Relaxed crystal structures

Ca4GdSe5 (I4/mmm), relaxed in r2SCAN:
{"group": "I4/mmm", "cell": {"a": 4.169, "c": 29.586}, "sites": [["Ca", "4e", 0, 0, 0.2], ["Ca", "4e", 0, 0, 0.4001], ["Gd", "2a", 0, 0, 0], ["Se", "2b", 0, 0, 0.5], ["Se", "4e", 0, 0, 0.0991], ["Se", "4e", 0, 0, 0.3003]]}

Ca4GdSe5 (I4/m), relaxed in r2SCAN:
{"group": "I4/m", "cell": {"a": 9.334, "c": 5.891}, "sites": [["Gd", "2a", 0, 0, 0], ["Ca", "8h", 0.4008, 0.1995, 0], ["Se", "2b", 0, 0, 0.5], ["Se", "8h", 0.0995, 0.2976, 0]]}

CaGd4ON4 (I4/m), relaxed in r2SCAN:
{"group": "I4/m", "cell": {"a": 7.84, "c": 4.945}, "sites": [["Ca", "2a", 0, 0, 0], ["Gd", "8h", 0.1969, 0.3969, 0], ["O", "2b", 0, 0, 0.5], ["N", "8h", 0.1033, 0.6927, 0]]}

CaGdAlO4 (Aem2), relaxed in r2SCAN:
{"group": "Aem2", "cell": {"a": 5.182, "b": 5.168, "c": 11.899}, "sites": [["Ca", "4c", 0.2468, 0.25, 0], ["Gd", "4c", 0.2567, 0.25, 0.2849], ["Al", "4c", 0.2496, 0.25, 0.6363], ["O", "4c", 0.2344, 0.25, 0.4747], ["O", "4c", 0.2703, 0.25, 0.8104], ["O", "4a", 0, 0, 0.6519], ["O", "4b", 0.5, 0, 0.642]]}

CaGd2Te4 (P2/m), relaxed in r2SCAN:
{"group": "P2/m", "cell": {"a": 7.608, "b": 4.446, "c": 7.729, "beta": 108.05}, "sites": [["Ca", "1a", 0, 0, 0], ["Gd", "1f", 0, 0.5, 0.5], ["Gd", "1g", 0.5, 0, 0.5], ["Te", "2m", 0.245, 0, 0.7392], ["Te", "2n", 0.2585, 0.5, 0.2525]]}

CaGd2Te4 (I-42d), relaxed in r2SCAN:
{"group": "I-42d", "cell": {"a": 9.455, "c": 9.539}, "sites": [["Ca", "4a", 0, 0, 0], ["Gd", "8d", 0.3775, 0.25, 0.125], ["Te", "16e", 0.071, 0.3198, 0.9404]]}
